Crystal record: Sc2Cd2InGaC4 (I-42m)

This crystal was modelled from ScCdInC2 (P-4m2; itself a randomly generated crystal) by replacing 50% of the In by Ga in an ordered pattern.

Structure relaxed by PBE in the program VASP. Also run on that structure: G0W0@PBE (VASP). Relaxed separately: the machine-learned potential MACE-MPA-0.

Computing times, on virtual CPUs of a shared server
Method | k-points | Work | Runs | Total CPU time
PBE (VASP) | 5×5×5 | 3 cells of 10 atoms, relaxed, some with phonons and permittivity | 58 | 5 h
r2SCAN (VASP) | 5×5×5 | 3 cells of 10 atoms, relaxed, with phonons | 31 | 4.1 h
PBEsol0 (VASP) | 3×3×3 | 3 cells of 10 atoms, fixed geometry | 3 | 94 min
G0W0@PBE (VASP) | 2×2×2 | 2 cells of 10 atoms, fixed geometry | 2 | 7.7 h
MACE-MPA-0 | n/a | 3 cells of 10 atoms, relaxed, with phonons | 48 | 0.3 min
This crystal was computed as one of a series. A total includes any relaxation, mostly from another method's geometry, and further runs for band edges, spin states, other properties or references, whose cells and meshes can differ.

A machine-learned potential finds that this structure, once disturbed, distorts and gains at least 160 meV per atom. The G0W0@PBE gap is rough, as its k-mesh is coarse. The formation energy's elemental references include diamond-cubic C.

The crystal is tetragonal (I-42m). Its primitive cell in fractional coordinates:
a, b, c = 5.436, 5.436, 6.801 Å; α, β, γ = 113.56°, 113.56°, 90°
C 0.3526 0.8526 0.2443
C 0.8917 0.3917 0.2443
C 0.1474 0.1083 0.7557
C 0.6083 0.6474 0.7557
Sc 0 0 0
Sc 0.5 0.5 0
Cd 0.25 0.25 0.5
Cd 0.75 0.75 0.5
Ga 0.25 0.75 0.5
In 0.75 0.25 0.5

Band gap (eV): PBE gives 0.39, G0W0@PBE gives 0.67
Formation energy (eV/atom): PBE gives 0.673, MACE-MPA-0 gives 0.720
Volume per atom (Å³): PBE gives 16.58, MACE-MPA-0 gives 16.67
Harmonic-mean electron mass (m_e): PBE gives 0.202
Harmonic-mean hole mass (m_e): PBE gives 0.98

In PBE the gap is indirect; the valence edge is mainly C p. The hybrid PBEsol0 in the program VASP disagrees on the band gap, giving 1.71 eV.

At 0 K, PBE finds a vibration that is very soft or unstable, though r2SCAN in the program VASP finds no imaginary vibration at the zone centre. In PBE it is unstable against its elements.